Relaxed structures from a DFT study of a free-standing 1.12 nm thick (111) film of RhAl (Pm-3m); 13 atomic layers, both faces Al-terminated

They can include metastable forms, forms that only their symmetry keeps from distorting, and reference structures, such as a clean host or a free molecule. Many lattices were held, and may come from another functional.

A film (7 Al and 6 Rh atoms), relaxed in PBEsol:
13
Lattice="4.2107 0 0 2.1054 3.6466 0 0 0 25.3" pbc="T T F"
Al 0 0 7.589
Rh 2.105 1.216 8.442
Al 4.211 2.431 9.121
Rh 0 0 10.135
Al 2.105 1.216 10.936
Rh 4.211 2.431 11.797
Al 0 0 12.65
Rh 2.105 1.216 13.503
Al 4.211 2.431 14.364
Rh 0 0 15.165
Al 2.105 1.216 16.179
Rh 4.211 2.431 16.858
Al 0 0 17.711

A film (7 Al and 6 Rh atoms), relaxed in r2SCAN:
13
Lattice="4.2107 0 0 2.1054 3.6466 0 0 0 25.3" pbc="T T F"
Al 0 0 7.583
Rh 2.105 1.216 8.433
Al 4.211 2.431 9.091
Rh 0 0 10.132
Al 2.105 1.216 10.929
Rh 4.211 2.431 11.795
Al 0 0 12.65
Rh 2.105 1.216 13.505
Al 4.211 2.431 14.371
Rh 0 0 15.168
Al 2.105 1.216 16.209
Rh 4.211 2.431 16.867
Al 0 0 17.717
